Relaxed structures: F-43m AlP(110) on R-3c LaAlO3(10-14)

2 cells of AlP(110) on 1 of LaAlO3(10-14), with [001] along [1-210]; the film is strained by −2.1% and −2.2% in the plane and +1.4% along its normal. The learned potential PET-MAD placed the film on the substrate, for up to three pairs of terminations. DFT then relaxed up to 6 Å on each side of the interface, with the rest of the substrate held and the rest of the film rigid, and the same atoms of each slab alone.

The strained slab of F-43m AlP(110) alone (20 Al and 20 P atoms), relaxed in r2SCAN+rVV10:
40
Lattice="5.3496 0 0 0 7.5583 0 0 0 32" pbc="T T F"
P 1.452 1.891 6.97
P 1.452 5.67 6.97
Al 2.587 0.001 7.597
Al 2.587 3.78 7.597
Al 0.324 1.89 9.045
Al 0.324 5.669 9.045
P 4.295 0.001 9.164
P 4.296 3.78 9.163
Al 2.97 0.001 11.124
P 1.588 1.89 11.075
Al 2.971 3.78 11.124
P 1.588 5.669 11.075
P 4.293 0 13.063
Al 0.31 1.889 13.063
P 4.293 3.78 13.063
Al 0.31 5.669 13.063
Al 2.985 0 15.022
P 1.618 1.89 15.022
Al 2.985 3.779 15.022
P 1.618 5.669 15.022
P 4.293 0 16.98
Al 0.31 1.889 16.981
P 4.293 3.78 16.98
Al 0.31 5.669 16.981
Al 2.985 0 18.939
P 1.618 1.89 18.939
Al 2.985 3.779 18.939
P 1.618 5.669 18.939
P 4.265 0.002 20.916
Al 0.291 1.892 20.869
P 4.265 3.781 20.916
Al 0.291 5.671 20.869
P 1.616 1.89 22.824
P 1.616 5.669 22.824
Al 2.989 0 22.937
Al 2.989 3.779 22.937
Al 5.248 1.891 24.376
Al 5.248 5.67 24.376
P 4.127 3.778 25.006
P 4.127 7.558 25.006

The interface (34 Al, 14 La, 42 O and 20 P atoms), relaxed in r2SCAN+rVV10:
110
Lattice="5.3496 0 0 0 7.5583 0 0 0 51.2" pbc="T T F"
O 3.652 3.746 6.793
O 1.693 7.523 6.791
O 0.055 1.879 7.754
La 2.665 1.887 7.758
La 2.684 5.663 7.758
O 5.296 5.656 7.756
Al 5.129 3.759 7.878
Al 0.22 7.539 7.878
O 3.93 0.034 8.936
O 1.417 3.813 8.941
O 4.14 3.696 9.367
O 1.208 7.476 9.367
La 0.002 1.863 10.506
O 2.571 1.865 10.484
Al 2.689 3.753 10.49
O 2.78 5.645 10.483
La 5.347 5.641 10.507
Al 2.66 7.532 10.489
O 4.055 0.058 11.78
O 1.296 3.838 11.782
O 3.959 3.661 11.89
O 1.392 7.439 11.891
O 0.15 1.861 13.165
La 2.675 1.861 13.165
Al 0 3.75 13.165
La 2.675 5.64 13.165
O 5.199 5.64 13.165
Al 0 7.53 13.165
O 3.937 3.647 14.425
O 1.413 7.427 14.425
O 4.087 0.081 14.575
O 1.262 3.861 14.575
La 0 1.868 15.834
O 2.524 1.868 15.834
Al 2.675 3.758 15.834
La 0 5.647 15.834
O 2.825 5.647 15.834
Al 2.675 7.537 15.834
O 4.087 3.655 17.094
O 1.262 7.434 17.094
O 3.937 0.089 17.244
O 1.413 3.868 17.244
O 0.15 1.875 18.504
La 2.675 1.875 18.504
Al 0 3.765 18.504
La 2.675 5.654 18.504
O 5.199 5.654 18.504
Al 0 7.544 18.504
O 3.914 3.674 19.737
O 4.029 0.081 19.847
O 1.345 7.458 19.848
O 1.236 3.854 19.956
La 0.016 1.872 21.158
O 2.547 1.88 21.164
Al 2.68 3.769 21.176
La 0.018 5.674 21.187
O 2.764 5.656 21.155
Al 2.694 7.548 21.175
O 4.058 0.053 22.428
O 4.123 3.708 22.358
O 1.499 3.828 22.737
O 1.436 7.489 22.663
O 0.128 1.879 23.716
O 5.328 5.66 23.711
Al 5.271 0.001 23.781
La 2.743 1.878 23.849
Al 5.285 3.761 23.769
La 2.781 5.667 23.867
O 3.976 0.021 25.044
O 3.961 3.741 25.011
P 1.849 1.88 26.601
P 1.859 5.663 26.588
Al 3.271 0.003 26.695
Al 3.268 3.76 26.678
Al 0.651 1.883 28.597
P 4.633 3.773 28.586
Al 0.656 5.659 28.59
P 4.638 7.548 28.597
P 1.955 1.882 30.559
Al 3.327 3.772 30.554
P 1.954 5.66 30.558
Al 3.325 7.549 30.558
Al 0.65 1.881 32.519
P 4.633 3.771 32.519
Al 0.65 5.66 32.519
P 4.633 7.55 32.519
P 1.958 1.882 34.478
Al 3.325 3.771 34.478
P 1.958 5.661 34.478
Al 3.325 7.55 34.478
Al 0.65 1.881 36.436
P 4.633 3.771 36.436
Al 0.65 5.66 36.436
P 4.633 7.55 36.436
P 1.958 1.882 38.395
Al 3.325 3.771 38.395
P 1.958 5.661 38.395
Al 3.325 7.55 38.395
Al 0.631 1.884 40.324
Al 0.631 5.663 40.324
P 4.606 3.773 40.372
P 4.606 7.552 40.372
P 1.956 1.881 42.28
P 1.956 5.66 42.28
Al 3.329 3.771 42.392
Al 3.329 7.55 42.392
Al 0.238 1.882 43.832
Al 0.238 5.661 43.832
P 4.467 3.77 44.461
P 4.467 7.549 44.461

The interface (34 Al, 14 La, 42 O and 20 P atoms), relaxed in r2SCAN+rVV10:
110
Lattice="5.3496 0 0 0 7.5583 0 0 0 51.2" pbc="T T F"
O 1.676 3.75 6.667
O 3.669 7.53 6.669
O 0.037 1.844 7.641
La 2.666 1.843 7.617
La 2.683 5.625 7.617
O 5.315 5.625 7.639
Al 0.211 3.741 7.758
Al 5.137 7.52 7.759
O 3.907 3.704 8.768
O 1.441 7.483 8.773
O 4.159 0.001 9.269
O 1.188 3.781 9.267
O 2.598 1.855 10.345
O 2.753 5.633 10.346
La 0.007 1.851 10.372
Al 2.676 3.744 10.35
La 5.341 5.63 10.372
Al 2.672 7.523 10.351
O 4.128 3.674 11.564
O 1.222 7.453 11.566
O 3.88 0.045 11.832
O 1.469 3.824 11.832
O 0.15 1.861 13.026
La 2.675 1.861 13.026
Al 0 3.75 13.026
La 2.675 5.64 13.026
O 5.199 5.64 13.026
Al 0 7.53 13.026
O 3.937 3.647 14.286
O 1.413 7.427 14.286
O 4.087 0.081 14.436
O 1.262 3.861 14.436
La 0 1.868 15.696
O 2.524 1.868 15.696
Al 2.675 3.758 15.696
La 0 5.647 15.696
O 2.825 5.647 15.696
Al 2.675 7.537 15.696
O 4.087 3.655 16.956
O 1.262 7.434 16.956
O 3.937 0.089 17.106
O 1.413 3.868 17.106
O 0.15 1.875 18.366
La 2.675 1.875 18.366
Al 0 3.765 18.366
La 2.675 5.654 18.366
O 5.199 5.654 18.366
Al 0 7.544 18.366
O 3.844 3.692 19.518
O 1.443 7.471 19.604
O 1.204 3.841 19.844
O 4.124 0.061 19.858
La 0.027 1.883 21.012
Al 2.681 3.773 21.047
La 0.008 5.674 21.023
O 2.595 1.874 21.061
O 2.752 5.674 21.063
Al 2.661 7.551 21.079
O 4.233 3.734 22.004
O 1.217 7.519 22.255
O 1.5 3.817 22.627
O 3.83 0.032 22.735
Al 5.149 3.776 23.519
O 0.054 1.923 23.648
O 5.32 5.639 23.64
Al 0.085 7.556 23.64
La 2.616 1.891 23.883
La 2.632 5.675 23.893
O 3.63 3.769 24.504
O 1.214 7.537 25.085
P 4.22 1.756 26.672
P 4.223 5.75 26.681
Al 0.398 7.533 26.703
Al 5.22 3.751 27.188
Al 3.031 1.811 28.694
P 1.663 3.75 28.693
Al 3.031 5.689 28.699
P 1.624 7.53 28.709
P 4.312 1.871 30.68
Al 0.354 3.75 30.685
P 4.313 5.63 30.682
Al 0.325 7.53 30.679
Al 3.012 1.861 32.645
P 1.646 3.751 32.645
Al 3.012 5.64 32.645
P 1.646 7.53 32.645
P 4.321 1.861 34.603
Al 0.338 3.75 34.603
P 4.321 5.64 34.603
Al 0.338 7.53 34.603
Al 3.012 1.861 36.562
P 1.646 3.751 36.562
Al 3.012 5.64 36.562
P 1.646 7.53 36.562
P 4.321 1.861 38.52
Al 0.338 3.75 38.521
P 4.321 5.64 38.52
Al 0.338 7.53 38.521
Al 2.993 1.863 40.45
P 1.618 3.753 40.497
Al 2.993 5.642 40.45
P 1.618 7.532 40.497
P 4.319 1.861 42.406
P 4.319 5.64 42.406
Al 0.342 3.75 42.518
Al 0.342 7.529 42.518
Al 2.601 1.862 43.958
Al 2.601 5.641 43.958
P 1.48 3.75 44.587
P 1.48 7.529 44.587
